Relaxed surfaces of LuMn4C4 (I4/m)

Miller indices refer to the conventional cell with roughly a = 7.7 Å, c = 3.2 Å. A slab's termination, or an adsorbate's site, needn't be the most stable one. Unless it was free, the lattice is the bulk crystal's, which may come from another functional.

A (130) slab (40 C, 10 Lu and 40 Mn atoms), relaxed in r2SCAN:
90
Lattice="3.149 0 0 0 24.5489 0 0 0 26.4194" pbc="T T F"
Mn 0 2.883 7.596
Mn 1.574 15.157 7.596
C 0 4.836 7.933
C 1.574 17.111 7.933
C 1.574 7.892 8.206
C 0 20.166 8.206
Mn 0 6.744 8.291
Mn 1.574 19.019 8.291
C 1.574 11.77 8.371
C 0 24.044 8.371
Lu 0 9.83 8.46
Lu 1.574 22.104 8.46
C 1.574 2.503 8.596
C 0 14.777 8.596
Mn 1.574 0.606 8.697
Mn 0 12.88 8.697
Mn 1.574 4.447 8.874
Mn 0 16.722 8.874
Mn 1.574 7.926 10.189
Mn 0 20.2 10.189
Mn 1.574 11.652 10.347
Mn 0 23.927 10.347
C 1.574 9.776 10.398
C 0 22.05 10.398
C 1.574 0.472 10.623
C 0 12.746 10.623
Lu 0 2.436 10.733
Lu 1.574 14.711 10.733
C 1.574 4.437 10.756
C 0 16.712 10.756
Mn 0 5.603 11.044
Mn 1.574 17.877 11.044
C 0 7.532 11.193
C 1.574 19.806 11.193
Mn 0 9.467 11.549
Mn 1.574 21.741 11.549
Mn 1.574 0.445 12.529
Mn 0 12.719 12.529
Mn 1.574 4.251 12.626
Mn 0 16.525 12.626
C 1.574 2.368 12.798
C 0 14.642 12.798
C 0 5.305 12.967
C 1.574 17.579 12.967
Lu 1.574 7.365 13.21
Lu 0 19.639 13.21
C 0 9.425 13.452
C 1.574 21.699 13.452
C 0 0.087 13.621
C 1.574 12.362 13.621
Mn 1.574 10.479 13.794
Mn 0 22.753 13.794
Mn 0 2.01 13.891
Mn 1.574 14.285 13.891
Mn 0 5.262 14.871
Mn 1.574 17.537 14.871
C 0 7.197 15.227
C 1.574 19.472 15.227
Mn 0 9.127 15.375
Mn 1.574 21.401 15.375
Lu 1.574 0.019 15.687
C 1.574 10.292 15.664
Lu 0 12.293 15.687
C 0 22.567 15.664
C 0 1.983 15.796
C 1.574 14.258 15.796
C 1.574 4.953 16.021
C 0 17.228 16.021
Mn 1.574 3.077 16.073
Mn 0 15.351 16.073
Mn 1.574 6.804 16.23
Mn 0 19.078 16.23
Mn 1.574 10.282 17.545
Mn 0 22.556 17.545
Mn 0 1.849 17.722
Mn 1.574 14.124 17.722
C 1.574 12.226 17.824
C 0 24.501 17.824
C 1.574 2.959 18.048
Lu 0 4.899 17.959
C 0 15.234 18.048
Lu 1.574 17.174 17.959
Mn 0 7.985 18.128
Mn 1.574 20.26 18.128
C 1.574 6.837 18.214
C 0 19.112 18.214
C 0 9.893 18.487
C 1.574 22.167 18.487
Mn 0 11.846 18.824
Mn 1.574 24.121 18.824

A (110) slab (16 C, 4 Lu and 16 Mn atoms, net moment 4 μB), relaxed in r2SCAN:
36
Lattice="3.149 0 0 0 10.9786 0 0 0 26.2186" pbc="T T F"
Lu 0 0.233 8.024
C 1.574 9.435 8.235
C 0 3.186 8.582
Mn 0 8.342 8.738
Mn 1.574 2.751 9.355
C 0 6.527 9.357
C 1.574 0.894 9.702
Mn 0 4.666 9.798
Mn 1.574 9.969 10.263
Mn 1.574 6.636 10.415
Mn 0 0.95 10.821
C 1.574 4.45 10.789
C 0 10.197 11.446
Mn 1.574 2.95 12.073
Mn 0 8.433 12.069
C 1.574 7.233 12.263
C 0 1.86 12.404
Lu 0 5.478 12.929
Lu 1.574 10.956 13.275
C 1.574 3.736 13.759
Mn 1.574 7.972 14.028
C 0 9.038 13.99
Mn 0 2.52 14.203
C 1.574 6.351 14.895
C 0 0.808 15.233
Mn 1.574 4.518 15.422
Mn 0 9.829 15.735
Mn 0 6.509 15.996
Mn 1.574 0.816 16.305
C 0 4.656 16.637
C 1.574 9.945 16.783
Mn 0 2.789 16.875
Mn 1.574 8.183 17.533
C 1.574 2.212 17.571
C 0 7.118 18.026
Lu 1.574 5.332 18.258

A (100) slab (32 C, 8 Lu and 32 Mn atoms, net moment 10.8 μB), relaxed in r2SCAN:
72
Lattice="6.298 0 0 0 7.763 0 0 0 30.7661" pbc="T T F"
Lu 1.574 4.114 7.881
C 0.05 5.924 8.453
C 3.099 5.924 8.453
Mn 0.059 1.32 8.687
Mn 3.09 1.32 8.687
Mn 4.723 6.646 9.038
Mn 1.574 6.667 9.168
C 4.723 0.7 9.446
C 0.049 3.116 9.381
C 3.1 3.116 9.381
C 1.574 0.689 9.64
Mn 3.199 4.876 10.178
Mn 6.248 4.876 10.178
Mn 4.723 2.487 10.346
Mn 1.574 2.479 10.453
C 1.574 5.835 10.821
C 4.723 5.943 10.772
Lu 3.152 7.739 11.542
Lu 6.295 7.739 11.542
C 4.723 1.801 12.171
C 1.574 1.856 12.235
Mn 1.574 5.277 12.606
Mn 4.723 5.276 12.57
Mn 3.177 2.853 12.852
Mn 6.27 2.853 12.852
C 1.574 7.01 13.473
C 4.723 7.009 13.496
C 0.005 4.626 13.574
C 3.144 4.626 13.574
Mn 1.574 1.082 13.935
Mn 4.723 1.078 13.927
Mn 3.151 6.346 14.351
Mn 6.296 6.346 14.351
C 3.157 1.925 14.599
C 6.29 1.925 14.599
Lu 1.574 3.877 15.38
Lu 4.723 3.886 15.386
C 0.008 5.838 16.167
C 3.141 5.838 16.167
Mn 0.002 1.417 16.415
Mn 3.147 1.417 16.415
Mn 1.574 6.685 16.839
Mn 4.723 6.681 16.831
C 3.154 3.137 17.192
C 6.293 3.137 17.192
C 1.574 0.754 17.27
C 4.723 0.753 17.293
Mn 0.028 4.91 17.914
Mn 3.121 4.91 17.914
Mn 1.574 2.487 18.196
Mn 4.723 2.486 18.16
C 4.723 5.907 18.531
C 1.574 5.962 18.595
Lu 0.003 0.024 19.224
Lu 3.146 0.024 19.224
C 4.723 1.928 19.945
C 1.574 1.82 19.994
Mn 4.723 5.284 20.313
Mn 1.574 5.276 20.42
Mn 0.05 2.887 20.588
Mn 3.099 2.887 20.588
C 4.723 7.074 21.126
C 1.574 7.063 21.32
C 3.198 4.647 21.385
C 6.249 4.647 21.385
Mn 4.723 1.096 21.598
Mn 1.574 1.117 21.728
Mn 3.208 6.443 22.079
Mn 6.239 6.443 22.079
C 3.199 1.839 22.314
C 6.248 1.839 22.314
Lu 4.723 3.649 22.885

A (120) slab (32 C, 8 Lu and 32 Mn atoms, net moment 4.1 μB), relaxed in r2SCAN with the first 27 atoms held:
72
Lattice="3.149 0 0 0 17.3587 0 0 0 29.128" pbc="T T F"
C 1.574 3.294 12.532
Mn 1.574 5.207 12.523
C 0 0.296 12.651
Mn 1.574 1.431 12.829
Mn 1.574 12.456 12.828
Lu 1.574 15.623 12.828
C 0 13.591 13.006
Mn 1.574 8.68 13.133
C 1.574 10.593 13.124
C 0 8.502 14.268
Mn 0 10.415 14.259
C 1.574 5.504 14.386
Mn 0 0.305 14.563
Lu 0 3.472 14.564
Mn 0 6.638 14.565
C 1.574 1.44 14.742
Mn 0 13.887 14.869
C 0 15.8 14.86
C 1.574 13.709 16.004
Mn 1.574 15.622 15.995
C 0 10.711 16.122
Mn 1.574 5.513 16.299
Lu 1.574 8.679 16.3
Mn 1.574 11.846 16.3
C 0 6.647 16.477
Mn 1.574 1.736 16.605
C 1.574 3.649 16.596
C 1.574 15.348 7.788
Lu 0 17.141 7.754
Mn 0 10.333 7.977
C 0 12.298 8.035
Mn 0 14.21 8.101
C 1.574 10.12 9.028
Mn 1.574 12.078 9.041
C 0 7.193 9.169
C 0 3.401 9.269
Mn 1.574 2.253 9.358
Mn 1.574 8.28 9.38
C 1.574 0.29 9.511
Lu 1.574 5.258 9.461
Mn 1.574 15.761 9.761
Mn 0 0.192 10.76
C 0 15.517 10.804
C 1.574 12.388 10.916
Mn 0 13.577 11.035
Lu 0 10.388 11.124
Mn 0 7.254 11.156
C 1.574 8.394 11.268
Mn 0 3.403 11.374
C 0 5.37 11.403
C 0 1.571 17.722
Mn 0 3.494 17.71
C 1.574 15.93 17.848
Lu 0 13.923 18.002
Mn 0 17.061 17.967
Mn 0 10.722 18.086
C 1.574 11.886 18.237
Mn 0 6.824 18.363
C 0 8.8 18.408
C 1.574 6.624 19.41
Mn 1.574 8.529 19.421
Mn 1.574 4.724 19.506
Lu 1.574 1.724 19.671
Mn 1.574 16.063 19.743
C 0 3.61 19.761
C 0 17.156 19.957
Mn 1.574 12.302 20.086
C 1.574 14.218 20.072
Mn 0 10.192 20.886
C 1.574 9.247 21.051
C 0 12.098 21.063
Mn 0 14.045 21.139
